Relaxed crystal structures

Sr8PdN4 (R-3m), relaxed in r2SCAN+rVV10:
{"group": "R-3m", "cell": {"a": 7.638, "c": 21.306}, "sites": [["Sr", "6c", 0, 0, 0.2295], ["Sr", "18h", 0.1647, 0.8353, 0.1023], ["Pd", "3a", 0, 0, 0], ["N", "3b", 0, 0, 0.5], ["N", "9d", 0.5, 0, 0.5]]}

SrPd4Al8 (I4/mmm), relaxed in r2SCAN+rVV10:
{"group": "I4/mmm", "cell": {"a": 8.877, "c": 5.401}, "sites": [["Sr", "2a", 0, 0, 0], ["Pd", "8f", 0.25, 0.25, 0.25], ["Al", "8i", 0.3508, 0, 0], ["Al", "8j", 0.2739, 0.5, 0]]}

SrPd4Al8 (I4/mmm), relaxed in revTPSS:
{"group": "I4/mmm", "cell": {"a": 8.887, "c": 5.395}, "sites": [["Sr", "2a", 0, 0, 0], ["Pd", "8f", 0.25, 0.25, 0.25], ["Al", "8i", 0.3501, 0, 0], ["Al", "8j", 0.2753, 0.5, 0]]}

SrPd2Zn3 (P6/mmm), relaxed in r2SCAN+rVV10:
{"group": "P6/mmm", "cell": {"a": 5.503, "c": 4.137}, "sites": [["Sr", "1a", 0, 0, 0], ["Pd", "2c", "1/3", "2/3", 0], ["Zn", "3g", 0.5, 0, 0.5]]}

Sr2Pd2Ge (Fdd2), relaxed in r2SCAN+rVV10:
{"group": "Fdd2", "cell": {"a": 10.28, "b": 15.689, "c": 5.831}, "sites": [["Sr", "16b", 0.0836, 0.2025, 0], ["Pd", "16b", 0.0901, 0.1266, 0.4971], ["Ge", "8a", 0, 0, 0.267]]}

Sr2PdHg (P21/m), relaxed in r2SCAN+rVV10:
{"group": "P2_1/m", "cell": {"a": 6.248, "b": 4.638, "c": 8.786, "beta": 110.4}, "sites": [["Sr", "2e", 0.1976, 0.25, 0.4244], ["Sr", "2e", 0.723, 0.25, 0.9338], ["Pd", "2e", 0.151, 0.25, 0.786], ["Hg", "2e", 0.6365, 0.25, 0.2828]]}

Sr2PdHg (Fm-3m), relaxed in r2SCAN+rVV10:
{"group": "Fm-3m", "cell": {"a": 7.62}, "sites": [["Sr", "8c", 0.25, 0.25, 0.25], ["Pd", "4a", 0, 0, 0], ["Hg", "4b", 0.5, 0.5, 0.5]]}

SrPd4Sb2 (P42/mnm), relaxed in r2SCAN+rVV10:
{"group": "P4_2/mnm", "cell": {"a": 8.169, "c": 4.18}, "sites": [["Sr", "2a", 0, 0, 0], ["Pd", "8i", 0.1523, 0.5881, 0], ["Sb", "4f", 0.2796, 0.2796, 0]]}

SrPd4Sb2 (I4/mcm), relaxed in r2SCAN+rVV10:
{"group": "I4/mcm", "cell": {"a": 8.22, "c": 8.349}, "sites": [["Sr", "4a", 0, 0, 0.25], ["Pd", "16l", 0.1459, 0.6459, 0.1644], ["Sb", "8h", 0.3469, 0.8469, 0]]}
